Relaxed structures: Pnma Mg2SiO4(101) on F-43m GaAs(100)

1 cell of Mg2SiO4(101) on 4 of GaAs(100), with [010] along [001]; the film is strained by +1.1% and −4.9% in the plane and +1.1% along its normal. The learned potential PET-MAD placed the film on the substrate, for up to three pairs of terminations. DFT then relaxed up to 6 Å on each side of the interface, with the rest of the substrate held and the rest of the film rigid, and the same atoms of each slab alone.

The interface (32 As, 32 Ga, 40 Mg, 80 O and 20 Si atoms), relaxed in r2SCAN+rVV10:
204
Lattice="3.9949 3.9949 0 -7.9899 7.9899 0 0 0 57.6" pbc="T T F"
Ga 0.001 -0.001 7.182
Ga -3.994 3.994 7.182
As -0.006 2.286 7.277
As -0.003 5.702 7.277
As -4.001 6.281 7.277
As -3.998 9.697 7.277
Ga 1.994 1.995 8.785
Ga -2.001 5.99 8.785
Ga 1.993 5.991 8.784
Ga -2.002 9.986 8.784
As -2 3.992 10.232
As 1.999 3.991 10.231
As -5.995 7.987 10.232
As -1.996 7.986 10.231
Ga 0 0 11.64
Ga -3.995 3.995 11.64
Ga 0 3.995 11.64
Ga -3.995 7.99 11.64
As 0 1.997 13.052
As -3.995 5.992 13.052
As 0 5.992 13.052
As -3.995 9.987 13.052
Ga -1.998 1.998 14.465
Ga 1.997 1.998 14.465
Ga -5.992 5.992 14.465
Ga -1.998 5.992 14.465
As -1.998 3.995 15.877
As 1.997 3.995 15.877
As -5.992 7.99 15.877
As -1.998 7.99 15.877
Ga 0 0 17.29
Ga -3.995 3.995 17.29
Ga 0 3.995 17.29
Ga -3.995 7.99 17.29
As 0 1.997 18.702
As -3.995 5.992 18.702
As 0 5.992 18.702
As -3.995 9.987 18.702
Ga -1.998 1.998 20.114
Ga 1.998 1.997 20.114
Ga -5.992 5.992 20.114
Ga -1.998 5.992 20.114
As -1.998 3.995 21.527
As 1.997 3.995 21.527
As -5.992 7.99 21.527
As -1.998 7.99 21.527
Ga -3.974 3.976 22.925
Ga -0.005 3.979 22.946
Ga -4.015 8.027 22.914
Ga -7.981 7.994 22.967
As -4.005 6.014 24.254
As 0.087 5.972 24.346
As -0.011 2.004 24.407
As -4.018 9.986 24.382
Ga -1.984 6.142 25.582
Ga -1.961 9.933 25.714
Ga 1.975 2.065 25.837
Ga -1.968 1.975 25.907
As -2.161 4.189 26.996
As -6.171 7.96 27.078
As -1.7 7.946 27.199
As 2.099 3.955 27.523
Ga -3.962 7.79 27.851
Ga -0.213 4.203 28.367
Mg -3.165 3.407 29.18
Mg -3.407 11.165 29.258
O -1.231 3.172 29.707
O -3.901 7.552 29.686
O -1.919 9.85 29.696
O 0.396 5.441 29.934
Mg 1.891 3.989 30.472
Mg -2.186 8.072 30.496
Si -5.191 7.028 30.561
O -6.333 8.175 30.626
O -4.699 10.599 30.604
O -0.113 7.757 30.886
O -1.99 6.059 31.034
Si -0.89 2.796 31.232
Si -0.414 6.161 31.241
O -1.138 1.235 31.596
O 0.663 3.036 31.625
O -4.686 6.533 32.04
Si -4.216 10.065 32.036
O -3.05 8.888 32.066
Mg -3.175 5.032 32.239
Mg 0.886 0.976 32.285
O -1.703 3.572 32.431
O 0.136 5.722 32.708
O -5.329 9.389 33.031
O -3.543 11.175 33.043
Mg 0.027 3.835 33.483
Mg 2.019 5.828 33.465
Mg -3.981 7.819 33.47
Mg -1.983 9.843 33.475
O -4.403 4.463 33.931
O -2.609 6.251 33.95
O -0.045 1.898 34.089
O 1.77 4.087 34.471
Mg -0.792 6.639 34.65
Mg -4.776 10.618 34.672
Si -3.748 5.597 34.922
O -4.911 6.769 34.929
O -3.252 9.096 34.895
O -0.556 4.606 35.362
O 1.237 6.409 35.361
Si 0.443 1.401 35.54
Si 1.016 4.833 35.738
O -7.766 7.814 35.916
O -5.975 9.619 35.919
O -1.619 7.454 36.35
O -3.281 5.123 36.392
Si -2.782 8.626 36.356
Mg -1.745 3.595 36.614
Mg -5.736 7.588 36.621
O -0.3 2.149 36.816
O 1.496 4.345 37.198
O -3.903 7.951 37.337
O -2.118 9.755 37.336
Mg 1.449 2.398 37.808
Mg 3.448 4.394 37.807
Mg -2.545 6.391 37.808
Mg -0.548 8.39 37.808
O -2.975 3.03 38.281
O -1.19 4.834 38.279
O -6.587 8.441 38.417
O -4.792 10.636 38.8
Mg 0.645 5.196 38.994
Mg -3.347 9.188 39.003
O -1.812 7.661 39.224
Si -2.31 4.159 39.26
O -3.473 5.33 39.267
O 0.883 3.168 39.699
O 2.675 4.971 39.699
Si -6.109 7.953 39.878
Si 2.455 3.395 40.076
O -6.328 6.376 40.253
O -4.537 8.181 40.256
O -1.843 3.685 40.73
O -0.181 6.015 40.687
Si -1.343 7.188 40.694
Mg -0.307 2.157 40.951
Mg -4.297 6.15 40.959
O -6.852 8.7 41.154
O -5.056 10.897 41.536
O -2.464 6.513 41.675
O -0.68 8.317 41.674
Mg -1.107 4.953 42.145
Mg 0.89 6.952 42.146
Mg -5.102 8.949 42.145
Mg -3.104 10.946 42.145
O -1.537 1.592 42.619
O 0.248 3.396 42.616
O -5.148 7.003 42.755
O -3.354 9.198 43.137
Mg 2.083 3.758 43.331
Mg -1.909 7.75 43.341
Si -0.872 2.72 43.598
O -2.035 3.892 43.604
O -0.373 6.223 43.562
O -5.669 9.719 44.037
O -3.877 11.523 44.037
Si -4.67 6.515 44.215
Si -4.097 9.947 44.413
O -4.89 4.938 44.591
O -3.099 6.743 44.594
O 1.258 4.577 45.025
Si 0.095 5.75 45.031
O -0.405 2.247 45.067
Mg -2.87 4.728 45.32
Mg -6.858 8.709 45.289
O -5.435 7.263 45.467
O -3.612 9.433 45.84
O -1.033 5.096 46.021
O 0.753 6.886 46.007
Mg -1.714 9.504 46.444
Mg 0.39 3.533 46.526
Mg 2.311 5.543 46.513
Mg -3.715 7.542 46.497
O 1.683 1.887 46.902
O 3.801 4.14 46.929
O -3.815 5.607 47.15
O -1.984 7.789 47.538
Mg -0.487 6.338 47.67
Mg -4.633 10.412 47.839
Si 0.573 1.212 47.885
O -0.526 2.461 47.943
O 1.07 4.881 48.017
O -2.51 10.185 48.249
O -4.311 8.437 48.342
Si -3.408 5.139 48.652
Si -2.74 8.654 48.74
O -1.767 5.338 48.902
O -3.553 3.557 48.96
O -6.982 8.604 49.321
Mg -1.565 3.375 49.365
Mg -5.462 7.315 49.385
O 2.268 2.997 49.507
Si 1.515 4.437 49.58
O -3.957 6.101 49.854
O -2.313 8.392 50.243
O -1.57 1.613 50.296
Mg 0.48 2.088 50.429
O 0.123 4.013 50.401
Mg -2.062 6.557 50.377

The strained slab of Pnma Mg2SiO4(101) alone (40 Mg, 80 O and 20 Si atoms), relaxed in r2SCAN+rVV10:
140
Lattice="3.9949 3.9949 0 -7.9899 7.9899 0 0 0 34.56" pbc="T T F"
O -5.455 5.632 6.84
Mg -2.92 3.495 6.903
O -3.871 7.936 6.942
Mg -3.386 9.993 6.862
O -1.089 3.201 6.996
O 0.615 5.572 7.384
Si -5.038 7.025 7.669
O -6.483 7.773 7.745
Mg 1.821 4.049 7.865
Mg -2.123 7.934 7.887
O -4.884 10.514 7.935
O -1.939 5.941 8.271
O -0.17 7.746 8.36
Si -0.832 2.774 8.506
Si -0.357 6.099 8.59
O -1.05 1.203 8.901
O 0.698 3.005 9
O -4.597 6.588 9.232
O -3.033 8.991 9.296
Mg -7.074 8.87 9.427
Si -4.295 10.078 9.377
Mg -3.152 5.028 9.59
O -1.701 3.528 9.704
O 0.113 5.683 10.087
O -5.35 9.295 10.329
O -3.616 11.188 10.355
Mg -3.932 7.822 10.743
Mg -1.962 9.909 10.725
Mg 0.019 3.794 10.811
Mg 2.046 5.791 10.753
O -4.402 4.481 11.224
O -2.599 6.26 11.239
O -0.054 1.893 11.403
O 1.775 4.073 11.781
Mg -0.766 6.637 11.948
Mg -4.775 10.621 12.005
Si -3.74 5.603 12.22
O -4.903 6.775 12.227
O -3.228 9.103 12.177
O -0.548 4.612 12.659
O 1.245 6.416 12.659
Si 0.451 1.408 12.838
Si 1.024 4.839 13.036
O -7.758 7.821 13.213
O -5.967 9.626 13.216
O -1.611 7.46 13.647
O -3.273 5.13 13.69
Si -2.774 8.632 13.654
Mg -1.736 3.602 13.911
Mg -5.727 7.595 13.919
O -0.292 2.155 14.114
O 1.504 4.352 14.496
O -3.894 7.958 14.635
O -2.11 9.761 14.634
Mg 1.458 2.404 15.105
Mg 3.456 4.4 15.105
Mg -2.537 6.398 15.105
Mg -0.54 8.396 15.106
O -2.967 3.036 15.579
O -1.182 4.84 15.576
O -6.578 8.447 15.715
O -4.784 10.642 16.098
Mg 0.653 5.202 16.291
Mg -3.339 9.195 16.301
O -1.803 7.667 16.522
Si -2.302 4.165 16.558
O -3.465 5.337 16.564
O 0.891 3.174 16.997
O 2.683 4.978 16.997
Si -6.101 7.96 17.175
Si 2.463 3.401 17.373
O -6.32 6.383 17.551
O -4.529 8.187 17.554
O -1.835 3.692 18.027
O -0.172 6.022 17.985
Si -1.335 7.194 17.991
Mg -0.298 2.163 18.249
Mg -4.289 6.156 18.257
O -6.844 8.707 18.452
O -5.048 10.903 18.834
O -2.456 6.519 18.972
O -0.671 8.323 18.972
Mg -1.099 4.96 19.443
Mg 0.898 6.958 19.444
Mg -5.094 8.956 19.443
Mg -3.096 10.952 19.443
O -1.528 1.598 19.916
O 0.257 3.402 19.914
O -5.14 7.009 20.053
O -3.346 9.204 20.435
Mg 2.091 3.764 20.629
Mg -1.901 7.757 20.639
Si -0.863 2.727 20.896
O -2.027 3.899 20.902
O -0.365 6.229 20.86
O -5.661 9.726 21.335
O -3.868 11.529 21.334
Si -4.662 6.521 21.513
Si -4.089 9.953 21.711
O -4.881 4.944 21.889
O -3.091 6.749 21.892
O 1.266 4.584 22.323
Si 0.103 5.756 22.329
O -0.397 2.253 22.365
Mg -2.862 4.734 22.618
Mg -6.85 8.715 22.587
O -5.427 7.27 22.765
O -3.603 9.439 23.138
O -1.024 5.102 23.319
O 0.762 6.892 23.305
Mg -1.706 9.51 23.742
Mg 0.398 3.54 23.824
Mg 2.319 5.55 23.811
Mg -3.707 7.548 23.795
O 1.691 1.894 24.199
O 3.809 4.146 24.227
O -3.807 5.613 24.447
O -1.976 7.795 24.835
Mg -0.479 6.344 24.968
Mg -4.624 10.419 25.136
Si 0.581 1.219 25.183
O -0.518 2.467 25.241
O 1.078 4.888 25.315
O -2.501 10.192 25.547
O -4.303 8.444 25.64
Si -3.4 5.145 25.95
Si -2.731 8.66 26.038
O -1.758 5.345 26.2
O -3.545 3.563 26.258
O -6.974 8.61 26.619
Mg -1.556 3.382 26.663
Mg -5.454 7.322 26.683
O 2.276 3.004 26.805
Si 1.523 4.444 26.877
O -3.948 6.107 27.152
O -2.305 8.398 27.541
O -1.562 1.62 27.594
Mg 0.489 2.094 27.727
O 0.131 4.019 27.699
Mg -2.054 6.564 27.675

The interface (32 As, 32 Ga, 40 Mg, 80 O and 20 Si atoms), relaxed in r2SCAN+rVV10:
204
Lattice="3.9949 3.9949 0 -7.9899 7.9899 0 0 0 60.48" pbc="T T F"
As 0.002 5.972 7.565
As -3.993 9.967 7.565
Ga -1.498 5.989 9.351
Ga 1.494 5.989 9.357
Ga -5.493 9.984 9.351
Ga -2.501 9.984 9.357
As -1.999 3.994 10.677
As 1.998 3.991 10.678
As -5.993 7.989 10.677
As -1.997 7.986 10.678
Ga 0 0.022 12.11
Ga -3.995 4.017 12.11
Ga -0.001 3.974 12.109
Ga -3.996 7.969 12.109
As 0 1.997 13.525
As -3.995 5.992 13.525
As 0 5.992 13.525
As -3.995 9.987 13.525
Ga -1.998 1.998 14.937
Ga 1.997 1.998 14.937
Ga -5.992 5.992 14.937
Ga -1.998 5.992 14.937
As -1.998 3.995 16.35
As 1.997 3.995 16.35
As -5.992 7.99 16.35
As -1.998 7.99 16.35
Ga 0 0 17.762
Ga -3.995 3.995 17.762
Ga 0 3.995 17.762
Ga -3.995 7.99 17.762
As 0 1.997 19.174
As -3.995 5.992 19.174
As 0 5.992 19.174
As -3.995 9.987 19.174
Ga -1.998 1.998 20.587
Ga 1.998 1.997 20.587
Ga -5.992 5.992 20.587
Ga -1.998 5.992 20.587
As -1.998 3.995 21.999
As 1.997 3.995 21.999
As -5.992 7.99 21.999
As -1.998 7.99 21.999
Ga 0 0 23.412
Ga -3.995 3.995 23.412
Ga 0 3.995 23.412
Ga -3.995 7.99 23.412
As 0.089 1.997 24.819
As -4.103 5.993 24.814
As 0.008 5.99 24.812
As -3.996 9.999 24.849
Ga -2.08 5.935 26.12
Ga -1.918 2.059 26.162
Ga -5.93 10.003 26.327
Ga -2.074 10.03 26.349
As -1.971 4.003 27.596
As -2.017 7.885 27.564
As 1.997 4.11 27.68
As -6.018 8.067 27.882
Ga -3.899 7.237 28.926
Ga 0 7.46 28.933
Ga -0.132 0.936 29.015
Ga -0.023 4.844 28.969
As -4.319 5.422 30.347
As 0.541 2.928 30.556
Mg -2.44 4.511 31.816
Mg -5.931 8.945 31.948
O -0.718 3.234 31.963
O 1.168 5.019 32.022
O -4.087 8.666 32.126
O -6.4 7.083 32.579
Mg -5.174 5.524 32.925
Mg -1.209 1.427 33.012
Si -0.021 4.546 32.974
O -1.313 5.495 33.035
O -3.746 4.004 33.107
O 0.799 1.307 33.456
O 3.052 3.473 33.508
Si -3.818 8.233 33.63
Si -7.352 7.645 33.767
O -4.034 6.66 34.045
O -2.283 8.48 34.131
O -2.019 2.384 34.496
Si -3.223 3.531 34.534
O 0.363 3.999 34.457
Mg -2.094 6.426 34.744
Mg 1.878 2.472 34.752
O -4.674 8.986 34.851
O -6.87 7.21 35.266
O -2.528 4.636 35.519
O -0.308 6.796 35.515
Mg -0.947 3.322 35.932
Mg 1.062 5.28 35.948
Mg -4.933 7.26 35.899
Mg -2.958 9.277 35.943
O 0.613 1.937 36.4
O 2.41 3.72 36.416
O -3.013 7.342 36.56
O -5.195 5.537 36.94
Mg -7.736 8.087 37.108
Mg -3.755 4.089 37.159
O -2.216 2.565 37.359
Si 1.276 3.06 37.392
O 0.112 4.231 37.399
O -5.724 7.867 37.831
O -3.522 10.059 37.831
Si -2.523 6.854 38.01
Si -5.945 6.291 38.208
O -2.742 5.277 38.385
O -0.952 7.082 38.388
O -0.59 0.922 38.819
Si -1.753 2.094 38.825
O 1.742 2.586 38.862
Mg -0.712 5.051 39.091
Mg -4.711 9.048 39.083
O -3.267 7.602 39.286
O -5.466 5.803 39.668
O -1.089 3.223 39.806
O 1.121 5.414 39.807
Mg 0.48 1.858 40.278
Mg 2.478 3.854 40.277
Mg -3.514 5.852 40.277
Mg -1.517 7.851 40.277
O -4.156 10.287 40.748
O -5.941 8.483 40.751
O -1.563 5.904 40.887
O -3.763 4.104 41.269
Mg -2.318 2.657 41.473
Mg -6.316 6.654 41.463
O -0.783 1.129 41.694
O 1.551 2.793 41.736
Si -5.276 9.611 41.73
O -4.286 6.429 42.169
O -2.084 8.621 42.169
Si -1.085 5.416 42.347
Si -4.507 4.853 42.545
O -1.304 3.839 42.723
O 0.487 5.644 42.726
Si -0.315 0.656 43.163
O -7.142 7.473 43.157
O -4.809 9.138 43.199
Mg 0.726 3.613 43.429
Mg -3.273 7.61 43.421
O -1.829 6.163 43.624
O -4.027 4.365 44.006
O 0.349 1.785 44.144
O 2.559 3.976 44.144
Mg -2.075 4.414 44.614
Mg -0.079 6.412 44.615
Mg -6.071 8.41 44.616
Mg -4.074 10.406 44.615
O -4.503 7.045 45.088
O -2.718 8.849 45.086
O -0.125 4.465 45.224
O -2.325 2.666 45.607
Mg -0.88 1.218 45.81
Mg -4.878 5.216 45.801
O -7.335 7.681 46.032
Si -3.838 8.173 46.068
O -5.001 9.345 46.074
O -2.848 4.991 46.506
O -0.646 7.182 46.507
Si 0.353 3.978 46.685
Si -3.069 3.415 46.883
O 0.134 2.401 47.061
O 1.925 4.206 47.064
O -5.704 6.035 47.495
Si -6.867 7.208 47.501
O -3.371 7.7 47.537
Mg 2.154 2.191 47.79
Mg -1.835 6.172 47.759
O -0.412 4.726 47.937
O -2.583 2.901 48.309
O -6.208 8.344 48.476
O -3.999 10.549 48.491
Mg -0.686 2.972 48.914
Mg 1.308 5.005 48.967
Mg -4.65 7.001 48.983
Mg -2.577 8.986 48.996
O -3.161 5.598 49.399
O -1.284 7.34 49.371
O 1.208 3.07 49.619
O -0.955 1.257 50.007
Mg -7.448 7.796 50.14
Mg -3.604 3.88 50.308
Si -2.394 6.665 50.355
O -3.493 7.913 50.413
O -5.891 6.339 50.487
O -1.481 3.654 50.719
O 0.712 5.9 50.812
Si 1.616 2.602 51.122
Si -1.711 2.122 51.21
O -6.519 9.01 51.43
O -4.733 10.791 51.372
O -1.958 6.067 51.791
Mg -4.531 8.828 51.835
Mg -0.438 4.778 51.855
Si -5.446 5.895 52.049
O -0.698 8.45 51.976
O 1.067 3.564 52.324
O -1.285 1.86 52.712
Mg 2.962 4.02 52.847
O -4.536 7.066 52.766
Mg -2.486 7.541 52.899
O -2.844 9.466 52.871
